Relaxed crystal structures

Cu6Hg3Sb4S12 (R3), relaxed in r2SCAN:
{"group": "R3", "cell": {"a": 14.074, "c": 9.513}, "sites": [["Cu", "9b", 0.0306, 0.4386, 0], ["Cu", "9b", 0.0511, 0.8932, 0.6725], ["Hg", "9b", 0.106, 0.7443, 0.0066], ["Sb", "3a", 0, 0, 0.3058], ["Sb", "9b", 0.1657, 0.0491, 0.9953], ["S", "9b", 0.0271, 0.4236, 0.7591], ["S", "9b", 0.0623, 0.8865, 0.4303], ["S", "9b", 0.1047, 0.764, 0.7312], ["S", "9b", 0.19, 0.0612, 0.7392]]}

KCuS2 (Cmcm), relaxed in r2SCAN:
{"group": "Cmcm", "cell": {"a": 5.402, "b": 13.108, "c": 6.606}, "sites": [["K", "4c", 0, 0.3221, 0.25], ["Cu", "4c", 0, 0.002, 0.25], ["S", "8f", 0, 0.1104, -0.0033]]}

CsCuS2 (Cmcm), relaxed in r2SCAN:
{"group": "Cmcm", "cell": {"a": 6.217, "b": 13.698, "c": 6.641}, "sites": [["Cs", "4c", 0, 0.3327, 0.25], ["Cu", "4c", 0, 0.0018, 0.25], ["S", "8f", 0, 0.1052, -0.0029]]}

Cs2CuAuS4 (Amm2), relaxed in r2SCAN:
{"group": "Amm2", "cell": {"a": 6.855, "b": 6.214, "c": 13.845}, "sites": [["Cs", "2a", 0, 0, 0.334], ["Cs", "2b", 0.5, 0, 0.6704], ["Cu", "2a", 0, 0, 0.0012], ["Au", "2b", 0.5, 0, 0.9979], ["S", "4c", 0.2384, 0, 0.1082], ["S", "4c", 0.2331, 0, 0.891]]}

CsCuS2 (Cmcm), relaxed in r2SCAN:
{"group": "Cmcm", "cell": {"a": 7.414, "b": 11.957, "c": 5.959}, "sites": [["Cs", "4c", 0, 0.3287, 0.25], ["Cu", "4a", 0, 0, 0], ["S", "8g", 0.2015, 0.0536, 0.25]]}

Cs3CuPdS4 (Cmcm), relaxed in r2SCAN:
{"group": "Cmcm", "cell": {"a": 7.683, "b": 11.18, "c": 13.308}, "sites": [["Cs", "4c", 0, 0.2555, 0.25], ["Cs", "8f", 0, 0.3353, 0.5688], ["Cu", "4a", 0, 0, 0], ["Pd", "4c", 0, 0.9334, 0.25], ["S", "16h", 0.1957, 0.9434, 0.1152]]}

Cs3CuPdS4 (Cmc21), no spin, relaxed in r2SCAN:
{"group": "Cmc2_1", "cell": {"a": 7.65, "b": 11.505, "c": 12.758}, "sites": [["Cs", "4a", 0, 0.276, 0.25], ["Cs", "4a", 0, 0.281, 0.599], ["Cs", "4a", 0, 0.3911, 0.9263], ["Cu", "4a", 0, 1.0551, 0.0442], ["Pd", "4a", 0, 0.9374, 0.2941], ["S", "8b", 0.1977, 0.9969, 0.1622], ["S", "8b", 0.1966, 0.8859, 0.4261]]}

Cs3CuPdS4 (Cmc21), relaxed in r2SCAN:
{"group": "Cmc2_1", "cell": {"a": 7.648, "b": 11.514, "c": 12.744}, "sites": [["Cs", "4a", 0, 0.2757, 0.25], ["Cs", "4a", 0, 0.2804, 0.5993], ["Cs", "4a", 0, 0.392, 0.9259], ["Cu", "4a", 0, 0.0561, 0.0445], ["Pd", "4a", 0, 0.9374, 0.2944], ["S", "8b", 0.1975, 0.9979, 0.1627], ["S", "8b", 0.1968, 0.8849, 0.4263]]}

Cs3CuPdS4 (Cmc21), relaxed in r2SCANh:
{"group": "Cmc2_1", "cell": {"a": 7.651, "b": 11.501, "c": 12.735}, "sites": [["Cs", "4a", 0, 0.2763, 0.25], ["Cs", "4a", 0, 0.2811, 0.5987], ["Cs", "4a", 0, 0.3918, 0.9266], ["Cu", "4a", 0, 0.0551, 0.0444], ["Pd", "4a", 0, 0.9378, 0.294], ["S", "8b", 0.197, 0.9973, 0.1624], ["S", "8b", 0.1959, 0.8861, 0.4263]]}

Cs2CuAuS3 (Pmma), relaxed in r2SCAN:
{"group": "Pmma", "cell": {"a": 6.614, "b": 6.754, "c": 11.751}, "sites": [["Cs", "2f", 0.25, 0.5, 0.806], ["Cs", "2e", 0.25, 0, 0.368], ["Cu", "2e", 0.25, 0, 0.0047], ["Au", "2d", 0, 0.5, 0.5], ["S", "4i", 0.9916, 0, 0.1227], ["S", "2f", 0.25, 0.5, 0.3621]]}

Cs4Cu2PdS6 (C2/m), relaxed in r2SCAN:
{"group": "C2/m", "cell": {"a": 11.082, "b": 7.634, "c": 9.896, "beta": 91.71}, "sites": [["Cs", "4i", 0.2888, 0, 0.3673], ["Cs", "4i", 0.3307, 0, 0.9183], ["Cu", "4i", 0.0318, 0, 0.6689], ["Pd", "2a", 0, 0, 0], ["S", "4h", 0, 0.1853, 0.5], ["S", "8j", 0.053, 0.1994, 0.8297]]}

Cs4Cu2PdS6 (P-1), relaxed in r2SCAN:
{"group": "P-1", "cell": {"a": 7.011, "b": 7.003, "c": 8.932, "alpha": 109.53, "beta": 107.13, "gamma": 71.38}, "sites": [["Cs", "2i", 0.2891, 0.3216, -0.0193], ["Cs", "2i", 0.3058, 0.3092, 0.4883], ["Cu", "2i", 0.8845, 0.0775, 0.3952], ["Pd", "1a", 0, 0, 0], ["S", "2i", 0.7971, 0.2204, 0.1966], ["S", "2i", 0.7398, 0.1594, 0.8147], ["S", "2i", 0.8578, 0.2372, 0.6532]]}

Cs4Cu2PdS6 (C2/m), relaxed in r2SCAN:
{"group": "I2/m", "cell": {"a": 11.026, "b": 7.716, "c": 10.113, "beta": 90.58}, "sites": [["Cs", "4i", 0.3114, 0, 0.4308], ["Cs", "4i", 0.3166, 0, 0.8723], ["Cu", "4i", 0.0175, 0, 0.6707], ["Pd", "2a", 0, 0, 0], ["S", "4h", 0, 0.1761, 0.5], ["S", "8j", 0.0313, 0.1998, 0.8276]]}

Cs4Cu2PdS6 (C2/m), relaxed in r2SCANh:
{"group": "C2/m", "cell": {"a": 11.059, "b": 7.636, "c": 9.883, "beta": 91.76}, "sites": [["Cs", "4i", 0.2897, 0, 0.3666], ["Cs", "4i", 0.3304, 0, 0.9188], ["Cu", "4i", 0.0312, 0, 0.6691], ["Pd", "2a", 0, 0, 0], ["S", "4h", 0, 0.1843, 0.5], ["S", "8j", 0.0521, 0.199, 0.8296]]}

Cs4Cu2PdS6 (P-1), relaxed in r2SCANh:
{"group": "P-1", "cell": {"a": 6.999, "b": 6.991, "c": 8.921, "alpha": 109.58, "beta": 107.09, "gamma": 71.42}, "sites": [["Cs", "2i", 0.2892, 0.3224, -0.019], ["Cs", "2i", 0.3053, 0.3098, 0.4892], ["Cu", "2i", 0.8838, 0.0779, 0.3949], ["Pd", "1a", 0, 0, 0], ["S", "2i", 0.7974, 0.221, 0.1958], ["S", "2i", 0.7402, 0.1584, 0.8141], ["S", "2i", 0.8569, 0.2373, 0.6544]]}
